Relaxed crystal structures

TiMn2 (P63/mmc), relaxed in r2SCAN:
{"group": "P6_3/mmc", "cell": {"a": 4.985, "c": 7.91}, "sites": [["Ti", "4f", "1/3", "2/3", 0.0695], ["Mn", "2a", 0, 0, 0], ["Mn", "6h", 0.8277, 0.6554, 0.25]]}

TiMn2 (P63/mmc), relaxed in PBEsol:
{"group": "P6_3/mmc", "cell": {"a": 4.673, "c": 7.726}, "sites": [["Ti", "4f", "1/3", "2/3", 0.063], ["Mn", "2a", 0, 0, 0], ["Mn", "6h", 0.8278, 0.6556, 0.25]]}

TiMn2 (R-3m), relaxed in r2SCAN:
{"group": "R-3m", "cell": {"a": 5.012, "c": 11.422}, "sites": [["Ti", "6c", 0, 0, 0.3747], ["Mn", "3a", 0, 0, 0], ["Mn", "9d", 0.5, 0, 0.5]]}

TiFe2 (P63/mmc), relaxed in r2SCAN:
{"group": "P6_3/mmc", "cell": {"a": 4.844, "c": 7.852}, "sites": [["Ti", "4f", "1/3", "2/3", 0.0604], ["Fe", "2a", 0, 0, 0], ["Fe", "6h", 0.8311, 0.6622, 0.25]]}

TiFe2 (Fd-3m), relaxed in r2SCAN:
{"group": "Fd-3m", "origin": 2, "cell": {"a": 6.828}, "sites": [["Ti", "8a", 0.125, 0.125, 0.125], ["Fe", "16d", 0.5, 0.5, 0.5]]}

TiAu2 (I4/mmm), relaxed in r2SCAN:
{"group": "I4/mmm", "cell": {"a": 3.434, "c": 8.586}, "sites": [["Ti", "2a", 0, 0, 0], ["Au", "4e", 0, 0, 0.3356]]}

TiAu2 (I4/mmm), no spin, relaxed in r2SCAN:
{"group": "I4/mmm", "cell": {"a": 3.442, "c": 8.511}, "sites": [["Ti", "2a", 0, 0, 0], ["Au", "4e", 0, 0, 0.3352]]}

TiCo2 (Fd-3m), relaxed in r2SCAN:
{"group": "Fd-3m", "origin": 2, "cell": {"a": 6.688}, "sites": [["Ti", "8a", 0.125, 0.125, 0.125], ["Co", "16d", 0.5, 0.5, 0.5]]}

TiFe2 (Fd-3m), relaxed in PBEsol:
{"group": "Fd-3m", "origin": 2, "cell": {"a": 6.633}, "sites": [["Ti", "8a", 0.125, 0.125, 0.125], ["Fe", "16d", 0.5, 0.5, 0.5]]}

TiMn2 (Cmcm), relaxed in r2SCAN:
{"group": "Cmcm", "cell": {"a": 5.056, "b": 8.2, "c": 16.341}, "sites": [["Ti", "8f", 0, 0.1812, 0.1554], ["Ti", "8f", 0, 0.4902, 0.593], ["Mn", "4a", 0, 0, 0], ["Mn", "4c", 0, 0.6917, 0.25], ["Mn", "8d", 0.25, 0.25, 0], ["Mn", "8f", 0, 0.1548, 0.625], ["Mn", "8g", 0.2472, 0.4501, 0.25]]}

TiFe2 (P63/mmc), relaxed in r2SCAN:
{"group": "P6_3/mmc", "cell": {"a": 4.835, "c": 15.73}, "sites": [["Ti", "4e", 0, 0, 0.0945], ["Ti", "4f", "1/3", "2/3", 0.8437], ["Fe", "4f", "1/3", "2/3", 0.1247], ["Fe", "6g", 0.5, 0, 0], ["Fe", "6h", 0.1643, 0.3286, 0.25]]}

TiFe2 (I4/mmm), relaxed in r2SCAN:
{"group": "I4/mmm", "cell": {"a": 3.003, "c": 8.76}, "sites": [["Ti", "2a", 0, 0, 0], ["Fe", "4e", 0, 0, 0.3255]]}
